Relaxed structures from a DFT study of N on O's site in a stack of monoclinic HfO2(010) between Mo(110) electrodes

They can include metastable forms and reference structures, such as a clean host or a free molecule. Learned potentials proposed many of the starting structures, and made any amorphous part.

A periodic cell (Hf56Mo75NO111), relaxed in r2SCAN:
243
Lattice="10.59 0 0 -1.6816 10.0883 0 0.6864 0.2743 29.7696" pbc="T T T"
Mo 3.61 1.626 0.002
Mo 1.185 3.603 0.028
Mo 6.742 7.633 0.021
Mo 9.079 2.902 0.065
Mo 1.327 6.334 0.122
Mo 1.628 8.918 0.082
Mo 8.944 0.219 0.174
Mo 6.621 5.025 0.151
Mo 4.88 0.607 2.147
Mo 7.534 1.254 2.171
Mo 10.315 1.94 2.248
Mo 2.385 2.613 2.203
Mo 5.092 3.288 2.16
Mo 7.84 3.976 2.187
Mo -0.106 4.621 2.205
Mo 2.655 5.313 2.163
Mo 5.33 5.958 2.186
Mo 8.084 6.697 2.214
Mo 0.178 7.283 2.209
Mo 2.947 8.003 2.161
Mo 5.628 8.667 2.173
Mo 8.369 9.361 2.216
Mo 0.467 10.006 2.182
Mo 8.779 0.26 4.419
Mo 0.899 0.941 4.419
Mo 3.615 1.609 4.373
Mo 6.332 2.293 4.373
Mo 9.025 2.96 4.412
Mo 1.158 3.629 4.411
Mo 3.872 4.302 4.378
Mo 6.584 4.985 4.408
Mo 9.297 5.639 4.429
Mo 1.41 6.3 4.394
Mo 4.139 6.992 4.395
Mo 6.857 7.656 4.386
Mo -1.037 8.34 4.447
Mo 1.68 9.003 4.369
Mo 4.391 9.682 4.402
Mo 2.883 7.973 6.548
Mo 4.838 0.571 6.573
Mo 7.583 1.287 6.58
Mo 10.249 1.947 6.648
Mo 2.418 2.648 6.586
Mo 5.09 3.305 6.582
Mo 7.809 3.99 6.637
Mo -0.088 4.642 6.638
Mo 2.632 5.31 6.578
Mo 5.378 6.005 6.617
Mo 0.201 7.35 6.613
Mo 5.601 8.67 6.641
Mo 0.458 10.043 6.622
Mo 8.036 6.667 6.706
Mo 8.303 9.343 6.653
Mo 6.268 2.23 8.635
Mo 0.94 1.006 8.676
Mo 1.284 3.583 8.74
Mo 3.975 7.01 8.668
Mo 1.658 8.999 8.678
Mo 8.66 0.231 8.824
Mo 3.881 4.338 8.806
Mo 9.449 5.665 8.773
Mo -1.01 8.37 8.846
Mo 4.467 9.703 8.767
Mo 3.671 1.681 8.881
Mo 8.862 2.968 8.926
Mo 6.427 5.011 8.915
Mo 1.388 6.231 8.916
Mo 6.963 7.641 8.943
N 7.03 3.401 10.169
O 3.464 8.562 10.279
O 9.594 4.284 10.416
O 0.485 9.144 10.433
O 9.104 1.443 10.541
O 6.703 6.289 10.684
O 3.606 1.461 10.864
O 1.452 6.418 10.966
Hf 0.054 2.621 11.347
Hf 5.011 7.449 11.279
Hf 5.335 2.541 11.351
Hf -0.287 7.404 11.413
Hf 7.936 4.771 11.64
Hf 2.709 4.917 11.605
Hf 2.129 9.738 11.736
Hf 7.492 9.866 11.779
O 5.591 0.739 12.264
O 0.31 0.81 12.284
O 4.437 5.87 12.325
O 9.665 5.854 12.483
O 1.395 3.526 12.631
O 6.067 8.522 12.668
O 9.314 3.387 12.842
O 4.028 3.459 12.793
O 6.646 3.472 12.802
O 8.701 8.459 12.797
O 3.402 8.421 12.928
O 0.771 8.458 12.87
O 8.181 0.826 13.225
O 2.933 0.771 13.306
O 7.166 5.866 13.254
O 1.991 5.814 13.392
Hf 0.179 4.86 13.899
Hf 5.429 4.853 13.876
Hf -0.521 9.85 13.887
Hf 4.735 9.841 13.868
Hf 2.804 2.561 14.283
Hf 8.07 2.581 14.309
Hf 7.321 7.585 14.3
Hf 2.049 7.595 14.359
O 1.025 1.548 14.88
O 6.311 1.52 14.916
O 5.461 6.626 14.915
O 0.194 6.592 14.974
O 4.202 3.961 15.346
O 8.727 9.003 15.333
O 1.56 3.94 15.432
O 6.838 3.97 15.443
O 9.501 3.97 15.354
O 3.436 9.023 15.403
O 6.091 8.996 15.396
O 0.774 9.005 15.47
O 8.975 1.544 15.83
O 8.141 6.576 15.841
O 3.67 1.56 15.853
O 2.852 6.588 15.925
Hf 0.156 2.575 16.453
Hf 5.446 2.572 16.463
Hf -0.669 7.623 16.488
Hf 4.63 7.614 16.492
Hf 2.863 4.811 16.917
Hf 8.154 4.821 16.909
Hf 2.047 9.881 16.917
Hf 7.338 9.878 16.887
O 5.487 0.834 17.547
O 10.792 0.816 17.507
O 4.652 5.846 17.536
O 9.921 5.863 17.549
O 1.441 3.438 17.945
O 6.738 3.435 17.948
O 5.906 8.492 17.939
O 4.094 3.436 18.039
O 9.388 3.429 18.011
O 0.614 8.483 17.965
O 8.546 8.486 18.016
O 3.262 8.491 18.056
O 2.841 0.821 18.449
O 8.13 0.815 18.426
O 7.277 5.866 18.433
O 2 5.857 18.457
Hf 0.221 4.835 19.064
Hf 5.515 4.83 19.073
Hf -0.618 9.881 19.059
Hf 4.676 9.876 19.072
Hf 2.799 2.577 19.508
Hf 8.101 2.573 19.486
Hf 1.958 7.618 19.51
Hf 7.25 7.619 19.491
O 1.031 1.548 20.113
O 6.333 1.538 20.142
O 0.187 6.591 20.129
O 5.474 6.59 20.133
O 9.515 3.972 20.516
O 8.67 9.008 20.512
O 1.582 3.973 20.629
O 4.226 3.972 20.56
O 6.875 3.967 20.617
O 0.726 9.013 20.631
O 3.378 9.014 20.557
O 6.021 9.001 20.63
O 8.985 1.54 21.004
O 8.12 6.583 21.023
O 3.67 1.556 21.053
O 2.825 6.588 21.062
Hf 0.16 2.594 21.648
Hf -0.71 7.629 21.65
Hf 5.458 2.583 21.659
Hf 4.592 7.61 21.677
Hf 2.879 4.84 22.12
Hf 8.156 4.832 22.088
Hf 2.011 9.875 22.096
Hf 7.301 9.88 22.07
O 5.465 0.834 22.729
O 10.773 0.813 22.675
O 4.656 5.854 22.737
O 9.934 5.856 22.688
O 6.761 3.437 23.126
O 9.396 3.418 23.134
O 1.478 3.469 23.133
O 0.553 8.509 23.143
O 3.199 8.489 23.234
O 5.837 8.485 23.17
O 8.49 8.471 23.166
O 4.122 3.451 23.261
O 8.107 0.784 23.609
O 2.887 0.783 23.685
O 2.027 5.886 23.691
O 7.296 5.87 23.668
Hf 0.217 4.873 24.229
Hf -0.706 9.896 24.24
Hf 5.541 4.821 24.291
Hf 4.593 9.893 24.262
Hf 8.169 2.552 24.646
Hf 2.847 2.561 24.68
Hf 1.851 7.661 24.708
Hf 7.187 7.656 24.679
O 1.075 1.598 25.167
O 0.088 6.641 25.249
O 5.406 6.585 25.349
O 6.411 1.5 25.36
O 9.525 3.999 25.568
O 8.522 9.065 25.637
O 6.933 3.887 25.771
O 4.307 4.034 25.837
O 3.233 9.054 25.767
O 1.615 3.932 25.894
O 0.559 8.983 25.872
O 5.873 8.982 25.887
O 9.235 1.492 26.094
O 3.868 1.674 26.251
O 2.68 6.653 26.337
O 7.983 6.686 26.306
Hf 4.444 7.654 26.794
Hf 0.334 2.566 26.889
Hf 9.723 7.688 26.865
Hf 5.682 2.571 26.982
Hf 8.286 4.829 27.151
Hf 2.956 4.851 27.198
Hf 6.969 10.068 27.221
Hf 1.531 10.152 27.242
O 1.471 1.02 27.611
O 10.025 5.834 27.638
O 7.176 1.322 27.922
O 9.335 3.263 27.924
O 4.521 5.995 28.061
O 6.649 4.104 28.271
O 8.473 9.068 28.312
O 4.916 0.345 28.405
Mo 1.661 1.301 29.646
Mo 10 6.026 29.632
Mo 4.99 9.994 29.563
Mo 4.5 4.508 29.686
Mo 4.925 7.31 29.721
Mo -0.346 8.584 29.704
Mo 7.109 2.512 29.762

A periodic cell (Hf56Mo75NO111), relaxed in r2SCAN:
243
Lattice="10.59 0 0 -1.6816 10.0883 0 0.6864 0.2743 29.7696" pbc="T T T"
Mo 1.195 3.624 0.026
Mo 6.754 7.656 0.017
Mo 9.093 2.922 0.058
Mo 6.625 5.046 0.143
Mo 1.34 6.36 0.112
Mo 1.643 8.942 0.073
Mo 8.954 0.244 0.167
Mo 4.891 0.631 2.137
Mo 7.543 1.283 2.168
Mo -0.269 1.968 2.238
Mo 2.393 2.638 2.194
Mo 5.098 3.314 2.156
Mo 7.845 4.003 2.178
Mo -0.099 4.648 2.197
Mo 2.667 5.34 2.154
Mo 5.337 5.987 2.178
Mo 8.092 6.723 2.204
Mo 0.19 7.31 2.196
Mo 2.958 8.033 2.154
Mo 5.636 8.693 2.166
Mo 8.378 9.387 2.204
Mo 0.477 10.038 2.174
Mo 8.784 0.296 4.409
Mo 0.908 0.967 4.402
Mo 3.625 1.646 4.375
Mo 6.337 2.324 4.372
Mo 9.034 2.988 4.399
Mo 1.17 3.658 4.399
Mo 3.883 4.335 4.372
Mo 6.592 5.017 4.402
Mo 9.305 5.67 4.412
Mo 1.425 6.331 4.374
Mo 4.144 7.018 4.39
Mo 6.86 7.692 4.371
Mo -1.025 8.374 4.431
Mo 1.692 9.037 4.36
Mo 4.396 9.719 4.399
Mo 2.882 8.01 6.541
Mo 4.848 0.611 6.586
Mo 7.585 1.335 6.582
Mo 10.26 1.983 6.629
Mo 2.426 2.676 6.569
Mo 5.096 3.342 6.586
Mo 7.812 4.034 6.623
Mo -0.061 4.675 6.596
Mo 2.632 5.324 6.585
Mo 5.377 6.046 6.604
Mo 0.212 7.386 6.588
Mo 5.602 8.718 6.632
Mo 8.305 9.383 6.624
Mo 0.472 10.08 6.604
Mo 8.035 6.706 6.671
Mo 0.95 1.021 8.639
Mo 3.977 7.058 8.649
Mo 6.292 2.299 8.655
Mo 9.426 5.755 8.691
Mo 1.662 9.007 8.689
Mo 8.674 0.259 8.821
Mo 9.008 2.971 8.849
Mo 1.177 3.606 8.803
Mo 3.892 4.369 8.783
Mo -0.989 8.446 8.809
Mo 4.473 9.747 8.762
Mo 3.677 1.718 8.889
Mo 6.4 5.044 8.919
Mo 1.394 6.232 8.883
Mo 6.955 7.71 8.923
N 7.07 3.474 10.195
O 3.442 8.588 10.252
O 9.113 1.474 10.518
O 0.472 9.032 10.461
O 6.688 6.364 10.638
O 9.397 5.515 10.665
O 3.616 1.411 10.856
O 1.405 6.383 10.956
Hf 4.978 7.445 11.28
Hf 5.336 2.505 11.375
Hf 0.063 2.578 11.405
Hf -0.384 7.272 11.429
Hf 2.655 4.894 11.613
Hf 7.869 4.813 11.69
Hf 7.47 9.874 11.75
Hf 2.083 9.679 11.756
O 0.339 0.777 12.233
O 5.576 0.712 12.278
O 4.409 5.842 12.29
O 6.045 8.532 12.646
O 1.374 3.52 12.685
O 9.278 3.457 12.713
O 3.993 3.43 12.779
O 8.646 8.496 12.775
O 6.592 3.419 12.866
O 0.735 8.388 12.906
O 3.394 8.399 12.918
O 9.602 6.069 12.988
O 8.185 0.844 13.199
O 7.038 5.875 13.197
O 2.922 0.734 13.301
O 2.006 5.817 13.395
Hf 5.371 4.832 13.875
Hf -0.527 9.805 13.878
Hf 4.743 9.823 13.864
Hf 0.207 4.892 13.976
Hf 2.795 2.526 14.292
Hf 8.063 2.581 14.294
Hf 7.349 7.553 14.287
Hf 2.058 7.588 14.392
O 1.016 1.519 14.866
O 6.348 1.493 14.938
O 5.486 6.599 14.932
O 0.377 6.513 15.209
O 9.504 3.925 15.34
O 8.749 8.962 15.331
O 4.202 3.928 15.351
O 6.841 3.958 15.448
O 3.454 9.008 15.403
O 6.123 8.968 15.375
O 1.591 3.888 15.474
O 0.777 9.006 15.478
O 3.689 1.53 15.844
O 8.982 1.518 15.814
O 8.181 6.536 15.809
O 2.934 6.554 15.904
Hf 0.161 2.546 16.455
Hf 5.458 2.555 16.463
Hf -0.656 7.606 16.516
Hf 4.655 7.591 16.489
Hf 2.872 4.799 16.928
Hf 8.154 4.802 16.917
Hf 2.054 9.868 16.926
Hf 7.344 9.863 16.88
O 10.8 0.792 17.504
O 5.49 0.823 17.555
O 4.659 5.833 17.557
O 9.875 5.858 17.61
O 5.916 8.484 17.938
O 1.437 3.422 17.967
O 4.097 3.42 18.041
O 6.741 3.419 17.955
O 9.39 3.405 18.003
O 0.62 8.472 17.981
O 8.546 8.476 18.026
O 3.269 8.476 18.058
O 2.841 0.812 18.448
O 8.135 0.802 18.42
O 1.99 5.854 18.444
O 7.263 5.859 18.421
Hf 0.222 4.821 19.069
Hf 5.52 4.815 19.078
Hf -0.614 9.87 19.066
Hf 4.683 9.861 19.07
Hf 2.801 2.566 19.509
Hf 8.107 2.556 19.485
Hf 1.965 7.607 19.514
Hf 7.255 7.605 19.492
O 1.036 1.535 20.118
O 6.342 1.523 20.145
O 0.209 6.575 20.149
O 5.486 6.576 20.144
O 9.519 3.958 20.516
O 8.678 8.996 20.519
O 1.589 3.96 20.639
O 4.231 3.96 20.564
O 6.883 3.953 20.619
O 0.734 9.005 20.633
O 3.386 9.004 20.561
O 6.03 8.989 20.63
O 8.994 1.527 21.004
O 8.133 6.568 21.017
O 3.678 1.545 21.054
O 2.839 6.575 21.059
Hf 0.166 2.584 21.65
Hf -0.701 7.619 21.65
Hf 5.465 2.572 21.657
Hf 4.6 7.6 21.677
Hf 2.886 4.83 22.121
Hf 8.162 4.821 22.087
Hf 2.018 9.866 22.095
Hf 7.308 9.869 22.069
O 5.471 0.827 22.732
O 10.777 0.805 22.677
O 4.661 5.846 22.742
O 9.936 5.847 22.692
O 6.767 3.429 23.127
O 9.402 3.408 23.133
O 1.483 3.462 23.138
O 0.559 8.501 23.144
O 3.206 8.482 23.238
O 5.843 8.478 23.17
O 8.496 8.462 23.168
O 4.129 3.442 23.262
O 8.112 0.777 23.608
O 2.893 0.776 23.685
O 2.032 5.881 23.69
O 7.301 5.863 23.667
Hf 0.223 4.869 24.227
Hf -0.7 9.889 24.238
Hf 5.548 4.816 24.29
Hf 4.6 9.889 24.26
Hf 8.174 2.546 24.643
Hf 2.852 2.554 24.677
Hf 7.193 7.65 24.676
Hf 1.857 7.656 24.705
O 1.08 1.592 25.165
O 0.094 6.638 25.248
O 5.413 6.581 25.348
O 6.42 1.492 25.364
O 9.532 3.995 25.565
O 8.526 9.063 25.636
O 6.941 3.882 25.77
O 4.317 4.033 25.838
O 3.236 9.056 25.771
O 1.622 3.927 25.897
O 0.565 8.98 25.871
O 5.878 8.978 25.884
O 9.243 1.489 26.092
O 3.877 1.675 26.246
O 2.687 6.651 26.334
O 7.99 6.686 26.305
Hf 4.45 7.654 26.791
Hf 0.34 2.562 26.882
Hf 9.73 7.69 26.86
Hf 5.689 2.569 26.981
Hf 8.295 4.829 27.144
Hf 2.964 4.851 27.192
Hf 1.549 10.147 27.233
Hf 6.973 10.065 27.215
O 1.494 1.03 27.607
O 10.034 5.838 27.636
O 7.196 1.334 27.922
O 9.345 3.266 27.919
O 4.528 5.999 28.061
O 6.659 4.115 28.265
O 8.486 9.089 28.309
O 4.931 0.373 28.395
Mo 1.672 1.317 29.636
Mo 10.008 6.043 29.626
Mo 5.001 10.022 29.564
Mo 4.506 4.53 29.683
Mo 4.932 7.331 29.711
Mo -0.338 8.603 29.694
Mo 4.307 1.924 29.765
Mo 7.12 2.533 29.755
